Relaxed structures: In0.375Ga0.625As0.625P0.375/Al0.4375Ga0.5625As on GaAs(001)

Each layer is strained to the substrate's lattice, and an alloy is one quasirandom cell.

A superlattice of the two layers (Al10As38Ga29In9P10), relaxed in r2SCAN:
96
Lattice="7.9917 0 0 0 7.9917 0 0 0 34.4378" pbc="T T T"
Ga 3.953 0.004 0.71
Ga 0.104 3.99 0.679
Ga 3.929 3.997 0.659
In 0.05 0.017 0.768
As 6.001 3.994 1.94
P 5.869 0.018 2.05
P 2.033 3.993 2.118
P 2.136 0.014 2.237
Ga 2.087 2.037 3.544
Ga 2.061 5.967 3.505
In 5.949 6.008 3.545
In 5.911 2.001 3.58
As 0.107 1.982 4.955
As 0.114 6.018 4.952
P 3.888 2.092 5.09
As 3.896 5.906 5.114
In 0.077 0.003 6.618
In 3.928 0.055 6.604
Ga 3.947 3.94 6.551
In 0.021 4.001 6.557
As 2.089 3.983 8.108
As 5.883 3.979 8.059
P 2.004 0.018 8.225
As 5.997 0.016 8.188
Ga 1.986 1.986 9.526
Ga 2.035 6.014 9.478
Ga 5.948 5.954 9.526
Ga 6.005 2.039 9.573
P 0.031 2.092 10.853
As 0.027 5.894 10.853
As 3.963 1.985 10.969
As 3.96 6.004 10.974
In 0.035 0.042 12.342
Ga 0.104 3.941 12.314
Ga 3.956 0.003 12.413
Ga 3.918 3.99 12.362
As 6.015 3.972 13.606
P 5.905 0.017 13.703
P 2.007 3.974 13.796
P 2.081 0.009 13.87
Ga 2.058 2.004 15.207
Ga 2.014 5.976 15.154
In 5.993 6.003 15.188
In 5.935 1.984 15.25
As 0.107 1.992 16.689
P 3.885 2.002 16.721
As 0.11 5.994 16.687
As 3.898 5.974 16.702
Ga 3.937 0.032 18.066
Ga 3.943 3.948 18.083
Al 0.036 3.993 18.083
Al 0.044 7.989 18.089
As 5.982 0.004 19.444
As 1.995 0.006 19.55
As 1.989 3.985 19.546
As 5.985 3.985 19.452
Ga 5.989 1.995 20.892
Ga 2.005 5.989 20.941
Ga 5.979 5.991 20.876
Al 1.996 1.998 20.956
As 4.008 1.997 22.339
As 7.974 1.993 22.336
As 4.009 5.992 22.337
As 7.972 5.993 22.319
Ga 7.981 3.999 23.745
Al 7.982 7.985 23.744
Ga 4.005 3.996 23.755
Ga 4.005 7.99 23.754
As 5.999 0 25.172
As 1.996 3.995 25.166
As 5.995 3.992 25.177
As 1.992 7.99 25.16
Al 1.995 1.994 26.584
Al 5.996 1.994 26.591
Al 1.994 5.997 26.581
Ga 5.993 5.994 26.583
As 3.999 1.992 27.998
As 7.989 1.998 28.01
As 3.998 6.001 27.994
As 7.988 5.994 28.007
Ga 4.004 4.001 29.402
Al 7.984 3.999 29.426
Ga 4.01 7.989 29.433
Al 7.981 7.99 29.425
As 1.996 0.001 30.822
As 2.012 3.999 30.809
As 5.98 4 30.847
As 5.999 0.001 30.878
Al 2.018 2.005 32.219
Ga 2.013 5.992 32.229
Ga 5.974 2.015 32.292
Ga 5.98 5.982 32.297
As 0.04 2.073 33.626
As 0.037 5.93 33.65
As 3.958 1.988 33.697
As 3.961 6.008 33.702
